Relaxed structures: P63mc AlN(10-10) on R-3m RbLuS2(10-11)

4 cells of AlN(10-10) on 2 of RbLuS2(10-11), with [2-423] along [1-210]; the film is strained by +0.9% and −2.4% in the plane and +0.5% along its normal. The learned potential PET-MAD placed the film on the substrate, for up to three pairs of terminations. DFT then relaxed up to 6 Å on each side of the interface, with the rest of the substrate held and the rest of the film rigid, and the same atoms of each slab alone.

The interface (56 Al, 12 Lu, 56 N, 12 Rb and 24 S atoms), relaxed in r2SCAN+rVV10:
160
Lattice="7.8972 0 0 -1.9743 7.6853 0 0 0 51.84" pbc="T T F"
Rb 1.945 4.875 6.552
S 0.028 7.244 7.506
S 3.918 7.165 7.557
Lu -0.015 0.789 8.611
Lu 3.96 0.834 8.647
S 5.936 2.547 9.336
S 1.962 2.6 9.304
Rb 3.999 5.046 10.02
Rb -0.052 5.069 9.989
S 1.964 7.574 11.034
S 5.934 7.581 11.026
Lu 1.974 1.583 11.85
Lu 5.925 1.569 11.851
S 0 3.155 12.764
S 3.949 3.155 12.764
Rb 1.974 5.657 13.542
Rb 5.923 5.657 13.542
S 1.974 0.472 14.32
S 5.923 0.472 14.32
Lu 0 2.067 15.233
Lu 3.949 2.067 15.233
S 1.974 3.663 16.146
S 5.923 3.663 16.146
Rb 0 6.164 16.924
Rb 3.949 6.164 16.924
S 0 0.98 17.701
S 3.949 0.98 17.701
Lu 1.974 2.575 18.615
Lu 5.923 2.575 18.615
S 0 4.17 19.528
S 3.949 4.17 19.528
Rb 1.974 6.671 20.305
Rb 5.923 6.671 20.305
S 1.974 1.487 21.083
S 5.923 1.487 21.083
Lu -0.028 3.188 21.865
Lu 3.953 3.044 22.144
S 6.037 4.627 23.016
S 1.872 4.419 23.119
Rb 3.641 6.854 23.381
Rb -0.582 7.62 23.843
S 3.8 1.799 24.364
Lu 2.528 3.464 25.826
S 1.275 6.205 25.974
S 0.197 2.232 26.109
Rb 5.736 0.338 26.188
Lu -0.737 4.677 26.244
S 4.579 4.944 26.275
N 2.386 3.407 28.207
N -0.269 5.161 28.324
Al 0.94 6.626 28.27
Al 0.427 0.983 28.394
Al 3.548 4.852 28.398
N 4.843 1.474 28.451
N 5.276 7.232 28.463
Al 5.897 2.868 28.731
N 2.087 0.445 29.104
Al 3.224 1.972 29.132
Al 0.816 3.875 29.184
N 2.537 6.224 29.194
Al 5.679 0.044 29.276
N -0.333 2.403 29.325
Al 6.153 5.845 29.266
N 5.037 4.341 29.369
Al 1.754 0.044 31.004
N 3.513 2.372 31.025
N 1.095 4.311 31.022
Al 2.227 5.803 31.036
N 6.009 0.459 31.096
Al 7.177 1.929 31.11
Al 4.659 3.863 31.122
N -1.36 6.243 31.069
Al 4.433 0.997 31.946
N 0.854 1.413 31.949
Al 1.976 2.92 31.941
Al -0.472 4.842 31.937
N 1.324 7.187 31.93
N 6.264 3.343 31.958
N 3.786 5.279 31.959
Al 4.957 6.759 31.955
Al 0.5 0.993 33.751
N 4.782 1.421 33.754
Al 5.929 2.914 33.751
N 2.314 3.343 33.754
Al 3.461 4.836 33.751
N -0.153 5.264 33.754
Al 0.993 6.757 33.751
N 5.276 7.185 33.754
N 2.067 0.462 34.649
N -0.401 2.383 34.649
N 5.029 4.304 34.649
N 2.561 6.226 34.649
Al 5.683 0.032 34.651
Al 3.215 1.953 34.651
Al 0.747 3.874 34.651
Al 6.177 5.796 34.651
Al 1.734 0.032 36.451
N 6.016 0.461 36.454
Al 7.163 1.954 36.451
N 3.548 2.382 36.454
Al 4.695 3.875 36.451
N 1.08 4.303 36.454
Al 2.227 5.796 36.451
N -1.387 6.225 36.454
N 0.833 1.422 37.349
N 6.262 3.344 37.349
N 3.795 5.265 37.349
N 1.327 7.186 37.349
Al 4.449 0.993 37.352
Al 1.981 2.914 37.352
Al -0.487 4.835 37.352
Al 4.943 6.757 37.352
Al 0.5 0.993 39.151
N 4.782 1.421 39.154
Al 5.929 2.914 39.151
N 2.314 3.343 39.154
Al 3.461 4.836 39.151
N -0.153 5.264 39.154
Al 0.993 6.757 39.151
N 5.276 7.185 39.154
N 2.067 0.462 40.049
N -0.401 2.383 40.049
N 5.029 4.304 40.049
N 2.561 6.226 40.049
Al 5.683 0.032 40.052
Al 3.215 1.953 40.052
Al 0.747 3.874 40.052
Al 6.177 5.796 40.052
Al 1.742 0.041 41.858
N 6.021 0.466 41.854
Al 7.172 1.962 41.858
N 3.553 2.387 41.854
Al 4.704 3.884 41.858
N 1.086 4.309 41.854
Al 2.236 5.805 41.858
N -1.382 6.23 41.854
Al 4.444 0.984 42.708
N 0.834 1.421 42.746
Al 1.976 2.905 42.708
N 6.263 3.343 42.746
Al -0.492 4.826 42.708
N 3.795 5.264 42.746
Al 4.937 6.748 42.708
N 1.328 7.185 42.746
Al 0.517 1.011 44.623
N 4.8 1.439 44.553
Al 5.946 2.932 44.623
N 2.332 3.36 44.553
Al 3.478 4.853 44.623
N -0.136 5.281 44.553
Al 1.011 6.775 44.623
N 5.293 7.203 44.553
Al 3.147 1.86 45.206
Al 0.679 3.781 45.206
Al 6.108 5.703 45.206
Al 3.64 7.624 45.206
N 2.079 0.472 45.408
N -0.389 2.393 45.408
N 5.04 4.315 45.408
N 2.572 6.236 45.408

The slab of R-3m RbLuS2(10-11) alone (12 Lu, 12 Rb and 24 S atoms), relaxed in r2SCAN+rVV10:
48
Lattice="7.8972 0 0 -1.9743 7.6853 0 0 0 34.56" pbc="T T F"
Rb 1.945 4.875 6.897
S 0.028 7.244 7.852
S 3.918 7.165 7.902
Lu -0.015 0.789 8.956
Lu 3.96 0.834 8.992
S 1.962 2.6 9.65
S 5.936 2.547 9.681
Rb -0.052 5.069 10.334
Rb 3.999 5.046 10.365
S 1.964 7.574 11.379
S 5.934 7.581 11.371
Lu 1.974 1.583 12.195
Lu 5.925 1.569 12.197
S 0 3.155 13.11
S 3.949 3.155 13.11
Rb 1.974 5.657 13.887
Rb 5.923 5.657 13.887
S 1.974 0.472 14.665
S 5.923 0.472 14.665
Lu 0 2.067 15.578
Lu 3.949 2.067 15.578
S 1.974 3.663 16.491
S 5.923 3.663 16.491
Rb 0 6.164 17.269
Rb 3.949 6.164 17.269
S 0 0.98 18.047
S 3.949 0.98 18.047
Lu 1.974 2.575 18.96
Lu 5.923 2.575 18.96
S 0 4.17 19.873
S 3.949 4.17 19.873
Rb 1.974 6.671 20.651
Rb 5.923 6.671 20.651
S 1.974 1.487 21.428
S 5.923 1.487 21.428
Lu 0 3.073 22.326
Lu 3.95 3.058 22.328
S 1.987 4.736 23.154
S 5.912 4.731 23.162
Rb -0.05 7.265 24.181
Rb 4.002 7.253 24.207
S -0.011 2.095 24.832
S 3.96 2.037 24.89
Lu 1.965 3.788 25.532
Lu 5.934 3.829 25.562
S 0.025 5.115 26.643
S 3.927 5.072 26.672
Rb 1.993 7.396 27.702

The strained slab of P63mc AlN(10-10) alone (56 Al and 56 N atoms), relaxed in r2SCAN+rVV10:
112
Lattice="7.8972 0 0 -1.9743 7.6853 0 0 0 30.24" pbc="T T F"
N 4.544 0.945 6.607
N 2.076 2.867 6.607
N -0.391 4.788 6.607
N 5.038 6.709 6.607
Al 0.182 0.411 6.81
Al 5.612 2.332 6.81
Al 3.144 4.254 6.81
Al 0.676 6.175 6.81
Al 2.982 1.483 7.39
Al 0.514 3.405 7.39
Al 5.944 5.326 7.39
Al 3.476 7.247 7.39
N 7.266 1.913 7.47
N 4.798 3.835 7.47
N 2.33 5.756 7.47
N -0.138 7.677 7.47
Al 6.91 1.456 9.306
N 3.3 1.894 9.271
Al 4.442 3.377 9.306
N 0.833 3.815 9.271
Al 1.974 5.298 9.306
N 6.262 5.736 9.271
Al -0.494 7.22 9.306
N 3.794 7.657 9.271
Al 4.207 0.511 10.155
N 0.589 0.937 10.167
Al 1.74 2.433 10.155
N 6.018 2.858 10.167
Al -0.728 4.354 10.155
N 3.55 4.779 10.167
Al 4.701 6.275 10.155
N 1.082 6.701 10.167
Al 0.251 0.503 11.969
N 4.534 0.931 11.972
Al 5.681 2.424 11.969
N 2.066 2.853 11.972
Al 3.213 4.346 11.969
N -0.402 4.774 11.972
Al 0.745 6.267 11.969
N 5.027 6.695 11.972
Al 2.967 1.463 12.87
N 7.248 1.893 12.868
Al 0.499 3.385 12.87
N 4.78 3.814 12.868
Al 5.928 5.306 12.87
N 2.312 5.736 12.868
Al 3.46 7.227 12.87
N -0.156 7.657 12.868
Al 6.914 1.464 14.67
N 3.3 1.892 14.672
Al 4.447 3.385 14.67
N 0.832 3.813 14.672
Al 1.979 5.306 14.67
N 6.261 5.735 14.672
Al -0.489 7.228 14.67
N 3.793 7.656 14.672
Al 4.2 0.503 15.57
N 0.584 0.932 15.568
Al 1.733 2.424 15.57
N 6.014 2.854 15.568
Al -0.735 4.345 15.57
N 3.546 4.775 15.568
Al 4.694 6.267 15.57
N 1.078 6.697 15.568
Al 0.251 0.503 17.37
N 4.534 0.931 17.372
Al 5.681 2.424 17.37
N 2.066 2.853 17.372
Al 3.213 4.346 17.37
N -0.402 4.774 17.372
Al 0.745 6.267 17.37
N 5.027 6.695 17.372
Al 2.967 1.463 18.27
N 7.248 1.893 18.268
Al 0.499 3.385 18.27
N 4.78 3.814 18.268
Al 5.928 5.306 18.27
N 2.312 5.736 18.268
Al 3.46 7.227 18.27
N -0.156 7.657 18.268
Al 6.923 1.472 20.077
N 3.305 1.898 20.072
Al 4.455 3.394 20.077
N 0.837 3.819 20.072
Al 1.987 5.315 20.077
N 6.266 5.74 20.072
Al -0.48 7.237 20.077
N 3.798 7.662 20.072
Al 4.195 0.494 20.927
Al 1.727 2.415 20.927
Al -0.74 4.336 20.927
Al 4.689 6.258 20.927
N 0.585 0.931 20.964
N 6.015 2.853 20.964
N 3.547 4.774 20.964
N 1.079 6.695 20.964
Al 0.268 0.521 22.842
N 4.551 0.949 22.772
Al 5.698 2.442 22.842
N 2.083 2.87 22.772
Al 3.23 4.364 22.842
N -0.384 4.791 22.772
Al 0.762 6.285 22.842
N 5.045 6.713 22.772
Al 2.898 1.37 23.424
Al 0.43 3.291 23.424
Al 5.859 5.213 23.424
Al 3.392 7.134 23.424
N 7.259 1.903 23.627
N 4.791 3.825 23.627
N 2.324 5.746 23.627
N -0.144 7.667 23.627
